Relaxed structures from a DFT study of CH3N(CH3)CHCH2 adsorbed on Ni/Si-terminated NiSi(010) (axes b < a < c)

They can include metastable forms and reference structures, such as a clean host or a free molecule. Learned potentials proposed many of the starting structures, and made any amorphous part.

A slab (C4H9NNi40Si40), relaxed in rev-vdW-DF2 with the first 32 atoms held:
94
Lattice="11.2008 0 0 -5.6004 10.3126 0 0 0 25" pbc="T T F"
Ni 1.742 0.04 6
Ni 7.342 0.04 6
Si -0.473 0.931 6
Si 5.128 0.931 6
Ni 1.058 2.618 6
Ni 6.659 2.618 6
Si 3.273 3.509 6
Si 8.873 3.509 6
Ni 1.742 5.196 6
Ni 7.343 5.196 6
Si -0.473 6.087 6
Si 5.128 6.087 6
Ni 1.058 7.774 6
Ni 6.659 7.774 6
Si -2.328 8.666 6
Si 3.273 8.666 6
Si 2.328 1.647 7.682
Si 7.928 1.647 7.682
Ni -1.058 2.538 7.682
Ni 4.542 2.538 7.682
Si 0.473 4.225 7.682
Si 6.073 4.225 7.682
Ni -1.742 5.117 7.682
Ni 3.858 5.117 7.682
Si -3.273 6.803 7.682
Si 2.328 6.803 7.682
Ni -1.058 7.695 7.682
Ni 4.542 7.695 7.682
Si 0.473 9.382 7.682
Si 6.073 9.382 7.682
Ni -1.742 10.273 7.682
Ni 3.858 10.273 7.682
Si 5.151 0.951 9.333
Si 8.839 3.502 9.337
Si -0.436 6.094 9.31
Ni 1.077 7.785 9.332
Si -2.355 8.674 9.314
Ni 1.735 0.056 9.352
Ni 7.358 0.059 9.375
Si -0.471 0.935 9.356
Ni 1.064 2.625 9.387
Ni 6.651 2.637 9.359
Si 3.273 3.512 9.352
Ni 1.759 5.2 9.362
Ni 7.322 5.201 9.389
Si 5.119 6.088 9.364
Ni 6.632 7.786 9.356
Si 3.294 8.668 9.382
Ni -1.73 5.13 10.938
Ni -1.091 2.54 11.014
Ni 4.522 2.546 11.042
Si 0.414 4.233 11
Si -3.227 6.849 10.982
Si 2.351 6.79 11.044
Ni -1.066 7.694 10.957
Si 0.484 9.324 10.994
Si 6.04 9.375 11.031
Ni -1.725 10.258 10.96
Ni 3.862 10.299 11.048
Si 2.37 1.643 11.055
Si 7.896 1.706 11.115
Si 6.058 4.197 11.091
Ni 3.884 5.101 11.05
Ni 4.524 7.673 11.114
Ni 1.763 0.044 12.544
Ni 7.347 0.037 12.537
Si 5.291 0.89 12.453
Ni 1.082 2.682 12.526
Ni 1.657 5.226 12.516
Ni 7.413 5.285 12.471
Ni 6.712 7.817 12.543
Si -0.35 0.934 12.643
Ni 1.035 7.78 12.565
Si 8.822 3.54 12.655
Si 3.232 3.558 12.744
Si -0.477 6.071 12.662
Si 5.249 6.07 12.726
Si -2.348 8.629 12.672
Si 3.182 8.638 12.694
Ni 6.627 2.712 12.791
C 4.237 3.945 14.415
C 4.434 5.466 14.356
H 3.428 5.928 14.385
N 5.499 3.149 14.64
H 4.31 1.387 14.756
H 6.853 4.743 15.063
H 4.98 5.856 15.232
C 5.098 1.901 15.331
H 3.559 3.717 15.262
H 5.96 1.231 15.431
C 6.456 3.84 15.543
H 7.297 3.16 15.733
H 4.685 2.136 16.331
H 5.974 4.102 16.503

A slab (C4H9NNi40Si40), relaxed in rev-vdW-DF2 with the first 32 atoms held:
94
Lattice="11.2008 0 0 -5.6004 10.3126 0 0 0 25" pbc="T T F"
Ni 1.742 0.04 6
Ni 7.342 0.04 6
Si -0.473 0.931 6
Si 5.128 0.931 6
Ni 1.058 2.618 6
Ni 6.659 2.618 6
Si 3.273 3.509 6
Si 8.873 3.509 6
Ni 1.742 5.196 6
Ni 7.343 5.196 6
Si -0.473 6.087 6
Si 5.128 6.087 6
Ni 1.058 7.774 6
Ni 6.659 7.774 6
Si -2.328 8.666 6
Si 3.273 8.666 6
Si 2.328 1.647 7.682
Si 7.928 1.647 7.682
Ni -1.058 2.538 7.682
Ni 4.542 2.538 7.682
Si 0.473 4.225 7.682
Si 6.073 4.225 7.682
Ni -1.742 5.117 7.682
Ni 3.858 5.117 7.682
Si -3.273 6.803 7.682
Si 2.328 6.803 7.682
Ni -1.058 7.695 7.682
Ni 4.542 7.695 7.682
Si 0.473 9.382 7.682
Si 6.073 9.382 7.682
Ni -1.742 10.273 7.682
Ni 3.858 10.273 7.682
Si 5.158 0.962 9.31
Ni 1.037 2.619 9.335
Si 8.859 3.512 9.348
Si -0.433 6.081 9.325
Ni 6.63 7.785 9.334
Si -2.389 8.675 9.298
Ni 7.376 0.045 9.351
Ni 1.716 0.052 9.37
Si -0.487 0.896 9.383
Ni 6.667 2.636 9.361
Si 3.263 3.53 9.353
Ni 1.757 5.212 9.374
Ni 7.324 5.213 9.402
Si 5.116 6.09 9.366
Ni 1.086 7.791 9.368
Si 3.299 8.673 9.37
Ni -1.077 7.715 10.88
Ni -1.741 10.31 10.913
Si 7.961 1.59 11.041
Si 2.324 1.677 11.01
Ni -1.068 2.506 11.015
Ni 4.504 2.539 11.014
Si 0.435 4.2 11.012
Si 6.022 4.207 11.049
Ni -1.736 5.13 10.977
Si -3.247 6.881 11.037
Si 0.42 9.431 10.963
Ni 3.876 5.144 11.093
Si 2.347 6.827 11.075
Ni 4.537 7.682 11.07
Si 6.131 9.291 11.12
Ni 3.914 10.22 11.156
Ni 6.642 2.6 12.529
Ni 1.689 5.224 12.533
Ni 7.376 5.224 12.451
Ni 0.927 7.856 12.467
Ni 7.275 0.042 12.559
Ni 1.845 0.096 12.553
Ni 1.063 2.667 12.582
Si 8.772 3.467 12.611
Si -0.433 6.077 12.601
Si -2.191 8.718 12.643
Si -0.313 0.914 12.66
Si 5.131 0.869 12.676
Si 3.175 3.507 12.662
Si 5.275 6.143 12.694
Ni 6.879 7.847 12.763
Si 3.137 8.593 12.759
C 3.628 7.736 14.43
C 4.857 6.839 14.485
H 2.753 7.082 14.589
N 6.165 7.573 14.713
H 7.181 5.713 14.852
H 5.431 9.55 15.013
H 4.73 6.082 15.283
H 3.593 8.47 15.253
C 7.105 6.663 15.406
H -3.101 7.123 15.451
C 6.052 8.804 15.522
H -4.143 9.23 15.637
H 6.74 6.452 16.43
H 5.631 8.583 16.521

A slab (C4H9NNi40Si40), relaxed in rev-vdW-DF2 with the first 32 atoms held:
94
Lattice="11.2008 0 0 -5.6004 10.3126 0 0 0 25" pbc="T T F"
Ni 1.742 0.04 6
Ni 7.342 0.04 6
Si -0.473 0.931 6
Si 5.128 0.931 6
Ni 1.058 2.618 6
Ni 6.659 2.618 6
Si 3.273 3.509 6
Si 8.873 3.509 6
Ni 1.742 5.196 6
Ni 7.343 5.196 6
Si -0.473 6.087 6
Si 5.128 6.087 6
Ni 1.058 7.774 6
Ni 6.659 7.774 6
Si -2.328 8.666 6
Si 3.273 8.666 6
Si 2.328 1.647 7.682
Si 7.928 1.647 7.682
Ni -1.058 2.538 7.682
Ni 4.542 2.538 7.682
Si 0.473 4.225 7.682
Si 6.073 4.225 7.682
Ni -1.742 5.117 7.682
Ni 3.858 5.117 7.682
Si -3.273 6.803 7.682
Si 2.328 6.803 7.682
Ni -1.058 7.695 7.682
Ni 4.542 7.695 7.682
Si 0.473 9.382 7.682
Si 6.073 9.382 7.682
Ni -1.742 10.273 7.682
Ni 3.858 10.273 7.682
Ni 1.763 0.048 9.346
Si -0.447 0.941 9.332
Si 8.872 3.503 9.336
Ni 1.756 5.197 9.337
Ni 7.353 5.193 9.33
Si -0.452 6.11 9.34
Si 5.16 6.112 9.326
Si 3.253 8.689 9.343
Ni 7.322 0.057 9.402
Si 5.113 0.935 9.363
Ni 1.074 2.623 9.367
Ni 6.648 2.618 9.361
Si 3.271 3.475 9.366
Ni 1.044 7.802 9.365
Ni 6.676 7.807 9.396
Si -2.315 8.667 9.363
Ni 3.867 5.125 10.944
Si 7.977 1.688 11.022
Ni -1.05 2.55 11.021
Si 0.484 4.222 11.02
Si 6.04 4.203 11.007
Ni -1.709 5.106 10.975
Si -3.245 6.746 11.008
Si 2.359 6.809 10.997
Ni 4.519 7.724 10.991
Ni 3.884 10.303 11.004
Si 2.311 1.585 11.096
Ni 4.514 2.501 11.096
Ni -1.089 7.695 11.096
Si 0.425 9.39 11.082
Si -5.132 9.456 11.056
Ni -1.727 10.249 11.062
Ni 6.596 7.762 12.42
Ni 7.358 0.113 12.511
Ni 7.322 5.201 12.539
Ni 1.086 7.787 12.538
Ni 1.064 2.686 12.594
Ni 6.713 2.683 12.553
Si 3.198 3.561 12.615
Ni 1.759 5.256 12.554
Si -0.374 6.026 12.63
Si 5.166 6.035 12.624
Si 3.185 8.669 12.624
Si -0.387 0.94 12.662
Si 8.853 3.522 12.701
Si -2.521 8.607 12.663
Ni 1.732 0.073 12.772
Si 5.21 0.966 12.755
C 4.191 0.848 14.399
C -2.605 10.236 14.416
H 3.802 1.871 14.537
N -2.178 8.756 14.559
H -0.049 8.931 14.578
H -4.205 8.251 14.938
H 4.886 0.685 15.242
H -0.709 7.41 15.232
C -0.859 8.497 15.181
H 2.323 0.14 15.263
H -3.031 6.939 15.253
C -3.208 8.019 15.339
H -0.839 8.92 16.198
H -3.143 8.338 16.392

A slab (C4H9NNi40Si40), relaxed in rev-vdW-DF2 with the first 32 atoms held:
94
Lattice="11.2008 0 0 -5.6004 10.3126 0 0 0 25" pbc="T T F"
Ni 1.742 0.04 6
Ni 7.342 0.04 6
Si -0.473 0.931 6
Si 5.128 0.931 6
Ni 1.058 2.618 6
Ni 6.659 2.618 6
Si 3.273 3.509 6
Si 8.873 3.509 6
Ni 1.742 5.196 6
Ni 7.343 5.196 6
Si -0.473 6.087 6
Si 5.128 6.087 6
Ni 1.058 7.774 6
Ni 6.659 7.774 6
Si -2.328 8.666 6
Si 3.273 8.666 6
Si 2.328 1.647 7.682
Si 7.928 1.647 7.682
Ni -1.058 2.538 7.682
Ni 4.542 2.538 7.682
Si 0.473 4.225 7.682
Si 6.073 4.225 7.682
Ni -1.742 5.117 7.682
Ni 3.858 5.117 7.682
Si -3.273 6.803 7.682
Si 2.328 6.803 7.682
Ni -1.058 7.695 7.682
Ni 4.542 7.695 7.682
Si 0.473 9.382 7.682
Si 6.073 9.382 7.682
Ni -1.742 10.273 7.682
Ni 3.858 10.273 7.682
Ni 7.361 0.041 9.337
Si -0.457 0.93 9.345
Si 8.841 3.504 9.334
Si -0.427 6.097 9.313
Si -2.353 8.693 9.319
Ni 1.739 0.059 9.366
Si 5.134 0.954 9.355
Ni 1.071 2.625 9.372
Ni 6.646 2.636 9.374
Si 3.28 3.509 9.365
Ni 1.761 5.202 9.352
Ni 7.318 5.204 9.386
Si 5.112 6.099 9.366
Ni 1.082 7.793 9.353
Ni 6.636 7.785 9.355
Si 3.296 8.649 9.381
Ni -1.731 5.131 10.928
Ni -1.058 7.722 10.927
Si 7.955 1.619 11.022
Ni -1.073 2.522 10.993
Si 0.416 4.229 10.995
Si -3.224 6.845 10.985
Si 6.06 9.343 11.043
Si 0.473 9.397 11.011
Ni -1.718 10.282 11.011
Ni 3.881 10.258 11.024
Si 2.355 1.659 11.079
Ni 4.51 2.556 11.087
Si 6.031 4.238 11.083
Ni 3.862 5.12 11.054
Si 2.328 6.79 11.063
Ni 4.517 7.662 11.143
Ni 6.704 2.643 12.546
Ni 1.031 2.686 12.543
Ni 7.426 5.263 12.488
Ni 1.766 0.03 12.551
Ni 7.342 0.068 12.58
Si -0.356 0.9 12.626
Si 5.235 0.912 12.631
Si 8.822 3.5 12.62
Ni 1.574 5.265 12.553
Ni 1.003 7.813 12.555
Ni 6.728 7.795 12.567
Si 3.14 3.603 12.719
Si -0.557 6.13 12.66
Si -2.325 8.608 12.681
Si 3.158 8.655 12.693
Si 5.254 6.042 12.764
C 4.419 5.515 14.411
H 4.964 3.413 14.467
C 4.048 4.032 14.492
H 3.517 6.147 14.486
H 2.397 1.837 15.026
H 1.389 4.401 15.053
H 5.091 5.782 15.248
H 4.064 1.712 15.671
N 3.297 3.666 15.658
C 3.103 2.233 15.794
C 2.099 4.437 15.921
H 2.339 5.491 16.114
H 2.696 2.004 16.788
H 1.585 4.027 16.799

A slab (C4H9NNi40Si40), relaxed in rev-vdW-DF2 with the first 32 atoms held:
94
Lattice="11.2008 0 0 -5.6004 10.3126 0 0 0 25" pbc="T T F"
Ni 1.742 0.04 6
Ni 7.342 0.04 6
Si -0.473 0.931 6
Si 5.128 0.931 6
Ni 1.058 2.618 6
Ni 6.659 2.618 6
Si 3.273 3.509 6
Si 8.873 3.509 6
Ni 1.742 5.196 6
Ni 7.343 5.196 6
Si -0.473 6.087 6
Si 5.128 6.087 6
Ni 1.058 7.774 6
Ni 6.659 7.774 6
Si -2.328 8.666 6
Si 3.273 8.666 6
Si 2.328 1.647 7.682
Si 7.928 1.647 7.682
Ni -1.058 2.538 7.682
Ni 4.542 2.538 7.682
Si 0.473 4.225 7.682
Si 6.073 4.225 7.682
Ni -1.742 5.117 7.682
Ni 3.858 5.117 7.682
Si -3.273 6.803 7.682
Si 2.328 6.803 7.682
Ni -1.058 7.695 7.682
Ni 4.542 7.695 7.682
Si 0.473 9.382 7.682
Si 6.073 9.382 7.682
Ni -1.742 10.273 7.682
Ni 3.858 10.273 7.682
Si -0.436 0.931 9.313
Ni 1.061 2.632 9.349
Ni 6.636 2.62 9.345
Si 3.24 3.534 9.336
Si 8.853 3.518 9.328
Si -0.46 6.099 9.336
Si 5.137 6.109 9.347
Ni 1.049 7.788 9.34
Si 3.246 8.665 9.332
Ni 1.77 0.037 9.362
Ni 7.33 0.042 9.366
Si 5.114 0.902 9.375
Ni 1.727 5.229 9.407
Ni 7.344 5.215 9.359
Ni 6.677 7.791 9.391
Si -2.309 8.664 9.364
Si 2.337 1.605 11.046
Si 7.97 1.664 10.978
Ni -1.058 2.515 10.967
Ni 4.504 2.553 10.982
Si 0.434 4.205 11.048
Si 6.006 4.239 10.986
Ni -1.72 5.112 10.986
Ni 3.842 5.167 11.016
Ni 4.515 7.722 11
Si 6.051 9.406 11.018
Ni 3.885 10.283 10.963
Si -3.211 6.821 11.062
Si 2.295 6.893 11.105
Ni -1.059 7.666 11.055
Si 0.494 9.3 11.072
Ni -1.713 10.22 11.118
Ni 7.396 0.115 12.498
Si 5.272 0.978 12.518
Ni 6.672 2.683 12.504
Ni 1.725 5.239 12.516
Ni 7.312 5.201 12.493
Ni 6.671 7.838 12.524
Ni 1.733 0.031 12.584
Ni 1.045 2.619 12.561
Si 3.16 3.504 12.617
Si 8.797 3.469 12.585
Si 5.219 6.105 12.616
Si -0.414 0.877 12.681
Si -0.395 6.079 12.676
Si 3.266 8.712 12.682
Ni 1.094 7.894 12.798
Si -2.333 8.617 12.838
H -2.489 6.026 14.099
C -1.449 6.349 14.271
C -1.41 7.856 14.466
N 0.021 8.285 14.654
H -0.676 10.293 14.716
H -1.088 5.783 15.144
H 0.93 6.425 15.232
H 1.025 10.077 15.216
C 0.02 9.636 15.255
H -1.99 8.163 15.363
C 0.756 7.43 15.632
H 1.734 7.897 15.81
H -0.323 9.574 16.305
H 0.205 7.368 16.589
